Relaxed structures: P63/mmc Mg(10-11) on F-43m InP(110)

8 cells of Mg(10-11) on 6 of InP(110), with [10-1-2] along [001]; the film is strained by −0.3% and −0.6% in the plane and +0.4% along its normal. The learned potential PET-MAD placed the film on the substrate, for up to three pairs of terminations. DFT then relaxed up to 6 Å on each side of the interface, with the rest of the substrate held and the rest of the film rigid, and the same atoms of each slab alone.

The interface (In66Mg80P66), relaxed in r2SCAN+rVV10:
212
Lattice="0 11.772 0 -12.4861 0 0 0 0 48" pbc="T T F"
P -10.407 4.235 7.426
P -6.245 4.235 7.426
P -2.083 4.235 7.426
P -10.407 10.121 7.426
P -6.245 10.121 7.426
P -2.083 10.121 7.426
In -8.327 5.468 8.087
In -4.165 5.468 8.087
In -0.003 5.468 8.087
In -8.327 11.354 8.087
In -4.165 11.354 8.087
In -0.003 11.354 8.087
In -10.403 2.93 9.646
In -6.24 2.93 9.646
In -2.079 2.93 9.646
In -10.403 8.816 9.646
In -6.24 8.816 9.646
In -2.079 8.816 9.646
P -12.484 1.466 9.746
P -8.322 1.466 9.746
P -4.16 1.466 9.746
P -12.484 7.352 9.746
P -8.322 7.352 9.746
P -4.16 7.352 9.746
P -10.404 4.383 11.78
P -6.242 4.383 11.78
P -2.08 4.383 11.78
In -12.484 5.865 11.84
In -8.322 5.865 11.84
In -4.16 5.865 11.84
P -10.404 10.269 11.78
P -6.242 10.269 11.78
P -2.08 10.269 11.78
In -12.484 11.752 11.84
In -8.322 11.752 11.84
In -4.16 11.752 11.84
P -8.324 1.472 13.886
P -4.162 1.472 13.886
P 0 1.472 13.886
In -10.405 2.943 13.886
In -6.243 2.943 13.886
In -2.081 2.943 13.886
P -8.324 7.358 13.886
P -4.162 7.358 13.886
P 0 7.358 13.886
In -10.405 8.829 13.886
In -6.243 8.829 13.886
In -2.081 8.829 13.886
In -8.324 0 15.967
In -4.162 0 15.967
In 0 0 15.967
P -10.405 4.415 15.967
P -6.243 4.415 15.967
P -2.081 4.415 15.967
In -8.324 5.886 15.967
In -4.162 5.886 15.967
In 0 5.886 15.967
P -10.405 10.3 15.967
P -6.243 10.3 15.967
P -2.081 10.3 15.967
P -8.324 1.472 18.048
P -4.162 1.472 18.048
P 0 1.472 18.048
In -10.405 2.943 18.048
In -6.243 2.943 18.048
In -2.081 2.943 18.048
P -8.324 7.358 18.048
P -4.162 7.358 18.048
P 0 7.358 18.048
In -10.405 8.829 18.048
In -6.243 8.829 18.048
In -2.081 8.829 18.048
In -8.324 0 20.129
In -4.162 0 20.129
In 0 0 20.129
P -10.405 4.415 20.129
P -6.243 4.415 20.129
P -2.081 4.415 20.129
In -8.324 5.886 20.129
In -4.162 5.886 20.129
In 0 5.886 20.129
P -10.405 10.3 20.129
P -6.243 10.3 20.129
P -2.081 10.3 20.129
P -8.324 1.472 22.21
P -4.162 1.472 22.21
P 0 1.472 22.21
In -10.405 2.943 22.21
In -6.243 2.943 22.21
In -2.081 2.943 22.21
P -8.324 7.358 22.21
P -4.162 7.358 22.21
P 0 7.358 22.21
In -10.405 8.829 22.21
In -6.243 8.829 22.21
In -2.081 8.829 22.21
P -10.398 4.405 24.302
P -6.245 4.413 24.29
P -2.083 4.401 24.307
In -8.326 5.876 24.269
In -4.158 5.873 24.275
In 0.001 5.864 24.277
P -10.414 10.293 24.3
P -6.243 10.287 24.306
P -2.08 10.299 24.291
In -8.326 11.752 24.277
In -4.167 11.759 24.277
In -0.001 11.764 24.27
P -12.48 1.504 26.307
P -4.172 1.467 26.342
P -8.338 7.383 26.31
P -4.154 7.36 26.334
P -8.325 1.451 26.353
In -6.254 2.946 26.371
In -10.387 2.969 26.413
In -2.096 2.967 26.424
P -0.002 7.336 26.353
In -6.237 8.849 26.42
In -2.07 8.837 26.376
In -10.427 8.854 26.406
In -12.469 0.122 28.427
In -8.343 6.011 28.438
In -4.141 0.138 28.507
P -6.267 4.383 28.5
In -4.191 6.024 28.491
P -2.063 10.264 28.511
In -8.307 0.179 28.554
P -10.466 4.3 28.623
P -2.074 4.267 28.647
In -0.019 6.076 28.559
P -6.247 10.142 28.645
P -10.351 10.199 28.606
Mg -0.143 2.934 30.122
Mg -8.091 8.799 30.16
Mg -3.296 2.756 30.427
Mg -4.93 8.656 30.401
Mg -9.531 2.737 30.474
Mg -6.425 2.721 30.452
Mg -11.184 8.615 30.476
Mg -1.799 8.606 30.456
Mg -6.44 5.869 30.849
Mg -1.795 11.757 30.857
Mg -11.04 0.027 30.954
Mg -9.666 5.931 30.999
Mg -4.934 0.121 31.216
Mg -3.278 5.985 31.171
Mg -7.975 0.18 31.33
Mg -0.237 6.068 31.343
Mg -8.011 4.076 32.909
Mg -4.879 4.057 32.929
Mg -3.343 9.939 32.935
Mg -0.21 9.963 32.905
Mg -11.142 4.04 32.962
Mg -1.754 4.026 32.98
Mg -9.565 9.93 32.956
Mg -6.463 9.91 32.981
Mg -0.22 1.347 33.304
Mg -7.989 7.235 33.315
Mg -9.642 1.39 33.42
Mg -3.26 1.36 33.384
Mg -4.951 7.24 33.373
Mg -11.067 7.283 33.428
Mg -6.419 1.428 33.458
Mg -1.812 7.308 33.453
Mg -9.572 5.383 35.394
Mg -6.45 5.383 35.394
Mg -3.329 5.383 35.394
Mg -0.207 5.383 35.394
Mg -11.133 11.27 35.394
Mg -8.011 11.27 35.394
Mg -4.89 11.27 35.394
Mg -1.768 11.27 35.394
Mg -11.133 2.649 35.798
Mg -8.011 2.649 35.798
Mg -4.89 2.649 35.798
Mg -1.768 2.649 35.798
Mg -9.572 8.535 35.798
Mg -6.45 8.535 35.798
Mg -3.329 8.535 35.798
Mg -0.207 8.535 35.798
Mg -9.571 0.802 37.816
Mg -6.449 0.802 37.816
Mg -3.328 0.802 37.816
Mg -0.206 0.802 37.816
Mg -11.132 6.688 37.816
Mg -8.01 6.688 37.816
Mg -4.888 6.688 37.816
Mg -1.767 6.688 37.816
Mg -9.568 3.948 38.231
Mg -6.447 3.948 38.231
Mg -3.325 3.948 38.231
Mg -0.204 3.948 38.231
Mg -11.129 9.834 38.231
Mg -8.008 9.834 38.231
Mg -4.886 9.834 38.231
Mg -1.764 9.834 38.231
Mg -11.129 2.103 40.283
Mg -8.008 2.103 40.283
Mg -4.886 2.103 40.283
Mg -1.764 2.103 40.283
Mg -9.568 7.989 40.283
Mg -6.447 7.989 40.283
Mg -3.325 7.989 40.283
Mg -0.204 7.989 40.283
Mg -11.129 5.278 40.623
Mg -8.007 5.278 40.623
Mg -4.886 5.278 40.623
Mg -1.764 5.278 40.623
Mg -9.568 11.164 40.623
Mg -6.446 11.164 40.623
Mg -3.325 11.164 40.623
Mg -0.203 11.164 40.623

The strained slab of P63/mmc Mg(10-11) alone (Mg80), relaxed in r2SCAN+rVV10:
80
Lattice="0 11.772 0 -12.4861 0 0 0 0 24" pbc="T T F"
Mg -9.571 2.772 6.891
Mg -6.449 2.772 6.891
Mg -3.328 2.772 6.891
Mg -0.206 2.772 6.891
Mg -11.132 8.658 6.891
Mg -8.01 8.658 6.891
Mg -4.888 8.658 6.891
Mg -1.767 8.658 6.891
Mg -11.131 0.067 7.239
Mg -8.01 0.067 7.239
Mg -4.888 0.067 7.239
Mg -1.767 0.067 7.239
Mg -9.571 5.953 7.239
Mg -6.449 5.953 7.239
Mg -3.328 5.953 7.239
Mg -0.206 5.953 7.239
Mg -11.132 4.106 9.335
Mg -8.01 4.106 9.335
Mg -4.889 4.106 9.335
Mg -1.767 4.106 9.335
Mg -9.571 9.992 9.335
Mg -6.449 9.992 9.335
Mg -3.328 9.992 9.335
Mg -0.206 9.992 9.335
Mg -9.571 1.362 9.741
Mg -6.449 1.362 9.741
Mg -3.328 1.362 9.741
Mg -0.206 1.362 9.741
Mg -11.132 7.248 9.741
Mg -8.01 7.248 9.741
Mg -4.888 7.248 9.741
Mg -1.767 7.248 9.741
Mg -9.571 5.401 11.798
Mg -6.45 5.401 11.798
Mg -3.328 5.401 11.798
Mg -0.207 5.401 11.798
Mg -11.132 11.287 11.798
Mg -8.011 11.287 11.798
Mg -4.889 11.287 11.798
Mg -1.768 11.287 11.798
Mg -11.132 2.666 12.202
Mg -8.011 2.666 12.202
Mg -4.889 2.666 12.202
Mg -1.768 2.666 12.202
Mg -9.571 8.552 12.202
Mg -6.45 8.552 12.202
Mg -3.328 8.552 12.202
Mg -0.207 8.552 12.202
Mg -9.57 0.819 14.22
Mg -6.449 0.819 14.22
Mg -3.327 0.819 14.22
Mg -0.205 0.819 14.22
Mg -11.131 6.706 14.22
Mg -8.009 6.706 14.22
Mg -4.888 6.706 14.22
Mg -1.766 6.706 14.22
Mg -9.568 3.965 14.634
Mg -6.446 3.965 14.634
Mg -3.325 3.965 14.634
Mg -0.203 3.965 14.634
Mg -11.128 9.851 14.634
Mg -8.007 9.851 14.634
Mg -4.885 9.851 14.634
Mg -1.764 9.851 14.634
Mg -11.128 2.12 16.686
Mg -8.007 2.12 16.686
Mg -4.885 2.12 16.686
Mg -1.764 2.12 16.686
Mg -9.568 8.006 16.686
Mg -6.446 8.006 16.686
Mg -3.325 8.006 16.686
Mg -0.203 8.006 16.686
Mg -11.128 5.295 17.026
Mg -8.006 5.295 17.026
Mg -4.885 5.295 17.026
Mg -1.763 5.295 17.026
Mg -9.567 11.181 17.026
Mg -6.446 11.181 17.026
Mg -3.324 11.181 17.026
Mg -0.202 11.181 17.026
